Relaxed point defects in Ga2Cu2Li4S3Se5Cs4 (P1)

Each is one defect in a periodic cell, named by the atoms that it adds and removes. Nearby atoms may have rearranged, and its site needn't be the most stable one. Unless it was free, the lattice is the bulk crystal's, which may come from another functional.

One Ga vacancy (Cs12Cu6Ga5Li12S9Se15, net moment 1.9 μB), relaxed in r2SCAN:
59
Lattice="0.0047 11.8268 0.0188 8.8662 -5.8987 7.1835 8.8743 17.7325 -7.1653" pbc="T T T"
Li 8.951 26.274 -7.072
S 10.287 19.094 -5.935
Se 7.459 16.348 -5.798
Se 7.226 22.171 -5.726
S 10.576 25.179 -5.658
Cs 10.268 22.28 -3.67
Cs 7.505 13.301 -3.64
Cs 4.523 16.226 -3.57
Cs 10.435 16.238 -3.608
Cs 7.308 19.235 -3.619
Cs 13.207 19.256 -3.606
Se 7.337 10.437 -1.367
Se 4.321 7.25 -1.281
Se 7.453 16.332 -1.341
Se 13.379 16.34 -1.337
Se 10.285 19.146 -1.324
Se 13.193 22.29 -1.341
S 4.555 13.177 -1.225
S 10.406 13.205 -1.238
Li 2.965 2.833 -0.052
Li 0.019 3.129 -0.009
Ga 8.842 5.922 0.007
Li 5.937 8.756 0.027
Li 8.85 8.956 0.044
Cu 2.982 11.886 0.02
Ga 5.965 11.868 0.024
Cu 8.873 11.897 0.029
Ga 11.78 11.864 0.019
Cu 14.763 11.893 0.02
Ga 17.735 11.867 0.019
Li 8.865 14.63 0.027
Li 5.905 14.825 0.044
Li 11.826 14.819 0.012
Ga 14.885 17.755 0.029
Li 14.758 20.779 0.015
Cu 2.633 5.987 0.086
Cu 5.791 5.954 0.074
Li 11.868 8.752 0.066
Li 2.954 8.91 0.133
Li 14.763 14.635 0.059
Cu 11.903 17.763 0.083
Se 4.319 4.57 1.316
S 7.456 7.254 1.267
S 13.411 7.268 1.269
S 7.33 13.204 1.297
S 13.187 13.17 1.276
Se 10.41 10.429 1.423
Se 4.563 10.462 1.405
Se 10.275 16.355 1.401
Cs 7.307 4.478 3.638
Cs 13.216 4.476 3.613
Cs 4.506 7.425 3.59
Cs 10.436 7.42 3.645
Cs 10.268 1.46 3.651
Cs 7.496 10.361 3.682
Se 10.544 -1.457 5.749
Se 7.239 1.482 5.76
S 7.459 -4.54 5.94
Se 10.294 4.528 5.869
